Relaxed structures: Ti5Ga2N3

Hydrostatic pressure was applied to Ti5Ga2N3. The atoms and the lattice relaxed at each pressure.

Ti5Ga2N3 (R-3m), relaxed in PBEsol (VASP):
{"group": "R-3m", "cell": {"a": 2.981, "c": 46.785}, "sites": [["Ga", "6c", 0, 0, 0.0961], ["N", "3b", 0, 0, 0.5], ["N", "6c", 0, 0, 0.3598], ["Ti", "3a", 0, 0, 0], ["Ti", "6c", 0, 0, 0.1911], ["Ti", "6c", 0, 0, 0.2832]]}

Ti5Ga2N3 (R-3m), at 2 GPa, relaxed in r2SCAN (VASP):
{"group": "R-3m", "cell": {"a": 2.99, "c": 46.968}, "sites": [["Ga", "6c", 0, 0, 0.0963], ["N", "3b", 0, 0, 0.5], ["N", "6c", 0, 0, 0.3598], ["Ti", "3a", 0, 0, 0], ["Ti", "6c", 0, 0, 0.1913], ["Ti", "6c", 0, 0, 0.2826]]}

Ti5Ga2N3 (R-3m), at 2 GPa, relaxed in PBEsol (VASP):
{"group": "R-3m", "cell": {"a": 2.97, "c": 46.625}, "sites": [["Ga", "6c", 0, 0, 0.0961], ["N", "3b", 0, 0, 0.5], ["N", "6c", 0, 0, 0.3599], ["Ti", "3a", 0, 0, 0], ["Ti", "6c", 0, 0, 0.1911], ["Ti", "6c", 0, 0, 0.283]]}

Ti5Ga2N3 (R-3m), at 4 GPa, relaxed in r2SCAN (VASP):
{"group": "R-3m", "cell": {"a": 2.979, "c": 46.818}, "sites": [["Ga", "6c", 0, 0, 0.0963], ["N", "3b", 0, 0, 0.5], ["N", "6c", 0, 0, 0.3598], ["Ti", "3a", 0, 0, 0], ["Ti", "6c", 0, 0, 0.1913], ["Ti", "6c", 0, 0, 0.2825]]}

Ti5Ga2N3 (R-3m), at 4 GPa, relaxed in PBEsol (VASP):
{"group": "R-3m", "cell": {"a": 2.96, "c": 46.474}, "sites": [["Ga", "6c", 0, 0, 0.0962], ["N", "3b", 0, 0, 0.5], ["N", "6c", 0, 0, 0.3599], ["Ti", "3a", 0, 0, 0], ["Ti", "6c", 0, 0, 0.1912], ["Ti", "6c", 0, 0, 0.2829]]}

Ti5Ga2N3 (R-3m), at 6 GPa, relaxed in r2SCAN (VASP):
{"group": "R-3m", "cell": {"a": 2.969, "c": 46.677}, "sites": [["Ga", "6c", 0, 0, 0.0963], ["N", "3b", 0, 0, 0.5], ["N", "6c", 0, 0, 0.3598], ["Ti", "3a", 0, 0, 0], ["Ti", "6c", 0, 0, 0.1914], ["Ti", "6c", 0, 0, 0.2824]]}

Ti5Ga2N3 (R-3m), at 6 GPa, relaxed in PBEsol (VASP):
{"group": "R-3m", "cell": {"a": 2.95, "c": 46.328}, "sites": [["Ga", "6c", 0, 0, 0.0962], ["N", "3b", 0, 0, 0.5], ["N", "6c", 0, 0, 0.3599], ["Ti", "3a", 0, 0, 0], ["Ti", "6c", 0, 0, 0.1913], ["Ti", "6c", 0, 0, 0.2827]]}
